Relaxed structures: In0.875Ga0.125As/In0.8125Ga0.1875As on In0.625Al0.375As(001)

Each layer is strained to the substrate's lattice, and an alloy is one quasirandom cell.

A superlattice of the two layers (As48Ga8In40), relaxed in r2SCAN:
96
Lattice="8.3835 0 0 0 8.3835 0 0 0 36.704" pbc="T T T"
In 8.368 4.208 0.744
In 4.206 8.364 0.748
In 8.363 8.356 0.692
Ga 4.214 4.212 0.751
As 2.193 4.205 2.191
As 6.194 4.192 2.22
As 6.301 0 2.292
As 2.077 8.375 2.264
In 2.11 2.116 3.812
In 6.274 2.114 3.819
In 2.109 6.271 3.807
In 6.274 6.27 3.813
As 4.202 2.095 5.406
As 8.373 2.105 5.384
As 4.191 6.29 5.378
As 8.382 6.278 5.357
In 8.36 4.209 6.945
In 4.215 4.21 6.95
In 4.212 8.366 6.955
In 8.359 8.365 6.951
As 2.103 0.002 8.485
As 2.093 4.191 8.462
As 6.29 4.29 8.557
As 6.275 8.284 8.578
In 2.117 2.11 10.029
In 6.274 2.108 10.027
In 2.112 6.275 10.027
Ga 6.276 6.273 10.033
As 0.004 2.08 11.549
As 4.287 6.201 11.529
As 8.29 6.299 11.461
As 4.196 2.191 11.618
Ga 4.217 4.214 13.024
In 8.374 4.211 13.041
In 4.21 8.367 13.044
In 8.367 8.36 13.09
As 2.206 4.208 14.473
As 6.19 4.194 14.5
As 6.264 0.002 14.642
As 2.12 8.379 14.614
In 2.145 2.145 16.128
In 6.247 2.143 16.133
In 2.142 6.247 16.121
In 6.245 6.244 16.127
As 8.377 2.106 17.647
As 0.001 6.276 17.618
As 4.194 6.187 17.748
As 4.208 2.204 17.776
Ga 4.213 4.215 19.214
In 8.365 4.208 19.197
In 4.209 8.371 19.207
In 8.356 8.364 19.201
As 2.192 4.195 20.613
As 2.099 0.003 20.726
As 6.195 4.282 20.704
As 6.27 8.28 20.817
In 2.136 2.136 22.224
In 6.252 2.124 22.223
Ga 6.244 6.244 22.226
In 2.125 6.252 22.224
As 8.281 6.268 23.631
As 0.003 2.099 23.721
As 4.281 6.193 23.747
As 4.195 2.193 23.836
Ga 4.214 4.211 25.24
In 8.37 4.207 25.242
In 4.206 8.364 25.25
In 8.363 8.355 25.242
As 2.199 4.206 26.678
As 6.191 4.192 26.707
As 6.277 0 26.825
As 2.102 8.376 26.797
In 2.137 2.137 28.322
In 6.252 2.135 28.328
In 6.249 6.25 28.322
In 2.135 6.252 28.315
As 8.376 2.101 29.848
As 0 6.278 29.82
As 4.191 6.193 29.935
As 4.205 2.197 29.964
Ga 4.21 4.214 31.397
In 8.363 4.207 31.394
In 4.206 8.37 31.402
In 8.354 8.363 31.406
As 2.195 4.195 32.802
As 2.1 0.003 32.928
As 6.187 4.28 32.892
As 6.264 8.281 33.017
In 2.141 2.142 34.419
In 6.244 2.129 34.419
In 2.129 6.247 34.42
Ga 6.238 6.239 34.417
As 8.278 6.254 35.814
As 0.002 2.114 35.905
As 4.193 2.196 36.042
As 4.28 6.189 35.951
